Relaxed crystal structures

Bi3Te2Cl10 (P-1), relaxed in r2SCAN+rVV10:
{"group": "P-1", "cell": {"a": 7.194, "b": 8.709, "c": 13.949, "alpha": 88.34, "beta": 82.71, "gamma": 88.67}, "sites": [["Bi", "2i", 0.0561, 0.017, 0.1669], ["Bi", "2i", 0.0872, 0.4881, 0.7461], ["Bi", "2i", 0.4201, 0.7386, 0.9755], ["Te", "2i", 0.3128, 0.8741, 0.4599], ["Te", "2i", 0.4119, 0.1688, 0.4266], ["Cl", "2i", 0.0333, 0.1068, 0.3461], ["Cl", "2i", 0.0835, 0.6777, 0.0575], ["Cl", "2i", 0.1748, 0.5369, 0.3516], ["Cl", "2i", 0.1885, 0.2023, 0.7254], ["Cl", "2i", 0.2203, 0.2931, 0.1476], ["Cl", "2i", 0.2598, 0.04, 0.9745], ["Cl", "2i", 0.2858, 0.7828, 0.803], ["Cl", "2i", 0.3205, 0.5334, 0.5952], ["Cl", "2i", 0.3627, 0.8819, 0.1943], ["Cl", "2i", 0.4085, 0.455, 0.8975]]}

Bi2Te3 (R-3m), relaxed in optB86b-vdW:
{"group": "R-3m", "cell": {"a": 4.413, "c": 31.162}, "sites": [["Bi", "6c", 0, 0, 0.399], ["Te", "3a", 0, 0, 0], ["Te", "6c", 0, 0, 0.2122]]}

TlBiTe2 (R-3m), relaxed in r2SCAN+rVV10:
{"group": "R-3m", "cell": {"a": 4.522, "c": 23.506}, "sites": [["Tl", "3a", 0, 0, 0], ["Bi", "3b", 0, 0, 0.5], ["Te", "6c", 0, 0, 0.242]]}

NaBiTe2 (I41/amd), relaxed in r2SCAN+rVV10:
{"group": "I4_1/amd", "origin": 1, "cell": {"a": 6.275, "c": 12.909}, "sites": [["Bi", "4a", 0, 0, 0], ["Na", "4b", 0, 0, 0.5], ["Te", "8e", 0, 0, 0.2429]]}

NaBiSn2Te4 (P2/m), relaxed in r2SCAN+rVV10:
{"group": "P2/m", "cell": {"a": 7.744, "b": 4.465, "c": 7.721, "beta": 108.84}, "sites": [["Bi", "1a", 0, 0, 0], ["Na", "1e", 0.5, 0.5, 0], ["Sn", "1g", 0.5, 0, 0.5], ["Sn", "1f", 0, 0.5, 0.5], ["Te", "2m", 0.7524, 0, 0.253], ["Te", "2n", 0.252, 0.5, 0.2504]]}

NaPb2BiTe4 (P2/m), relaxed in r2SCAN+rVV10:
{"group": "P2/m", "cell": {"a": 7.856, "b": 4.529, "c": 7.803, "beta": 108.9}, "sites": [["Bi", "1a", 0, 0, 0], ["Na", "1e", 0.5, 0.5, 0], ["Pb", "1g", 0.5, 0, 0.5], ["Pb", "1f", 0, 0.5, 0.5], ["Te", "2m", 0.7512, 0, 0.2443], ["Te", "2n", 0.2469, 0.5, 0.2402]]}

TlPb2BiTe4 (C2/m), relaxed in r2SCAN+rVV10:
{"group": "C2/m", "cell": {"a": 15.174, "b": 4.55, "c": 8.23, "beta": 102.2}, "sites": [["Bi", "2a", 0, 0, 0], ["Tl", "2d", 0, 0.5, 0.5], ["Pb", "4i", 0.2538, 0, 0.7505], ["Te", "4i", 0.1292, 0, 0.3557], ["Te", "4i", 0.3797, 0, 0.1072]]}

NaPb2BiTe4 (P1), relaxed in r2SCAN+rVV10:
{"group": "P1", "cell": {"a": 7.917, "b": 4.552, "c": 7.901, "alpha": 89.26, "beta": 109.75, "gamma": 90.62}, "sites": [["Bi", "1a", 0.992, 0.02, 0.008], ["Na", "1a", 0.5068, 0.4866, -0.0162], ["Pb", "1a", 0.4902, 0.0167, 0.5071], ["Pb", "1a", 0.0107, 0.4886, 0.4909], ["Te", "1a", 0.759, -0.0142, 0.2272], ["Te", "1a", 0.2583, -0.0152, 0.7382], ["Te", "1a", 0.2539, 0.4884, 0.2235], ["Te", "1a", 0.764, 0.4874, 0.7407]]}

NaBiSn2Te4 (C2/m), relaxed in r2SCAN:
{"group": "C2/m", "cell": {"a": 15.071, "b": 4.485, "c": 7.953, "beta": 101.19}, "sites": [["Bi", "2a", 0, 0, 0], ["Na", "2d", 0, 0.5, 0.5], ["Sn", "4i", 0.2598, 0, 0.7529], ["Te", "4i", 0.1271, 0, 0.3658], ["Te", "4i", 0.3774, 0, 0.1181]]}

LiBiSn2Te4 (C2/m), relaxed in r2SCAN+rVV10:
{"group": "C2/m", "cell": {"a": 14.75, "b": 4.422, "c": 7.628, "beta": 100.13}, "sites": [["Bi", "2a", 0, 0, 0], ["Li", "2d", 0, 0.5, 0.5], ["Sn", "4i", 0.2612, 0, 0.7495], ["Te", "4i", 0.121, 0, 0.3811], ["Te", "4i", 0.378, 0, 0.1355]]}

NaBiSn2Te4 (C2/m), relaxed in r2SCAN+rVV10:
{"group": "C2/m", "cell": {"a": 14.936, "b": 4.458, "c": 7.866, "beta": 100.98}, "sites": [["Bi", "2a", 0, 0, 0], ["Na", "2d", 0, 0.5, 0.5], ["Sn", "4i", 0.2584, 0, 0.7513], ["Te", "4i", 0.1267, 0, 0.3686], ["Te", "4i", 0.3767, 0, 0.1205]]}

NaBiSn2Te4 (Cmmm), relaxed in r2SCAN+rVV10:
{"group": "Cmmm", "cell": {"a": 12.68, "b": 9.012, "c": 4.465}, "sites": [["Bi", "2a", 0, 0, 0], ["Na", "2b", 0.5, 0, 0], ["Sn", "4f", 0.25, 0.25, 0.5], ["Te", "4g", 0.2488, 0, 0], ["Te", "4j", 0, 0.2457, 0.5]]}

NaBiSn2Te4 (R-3m), relaxed in r2SCAN+rVV10:
{"group": "R-3m", "cell": {"a": 4.45, "c": 45.221}, "sites": [["Bi", "3a", 0, 0, 0], ["Na", "3b", 0, 0, 0.5], ["Sn", "6c", 0, 0, 0.2467], ["Te", "6c", 0, 0, 0.1231], ["Te", "6c", 0, 0, 0.3738]]}
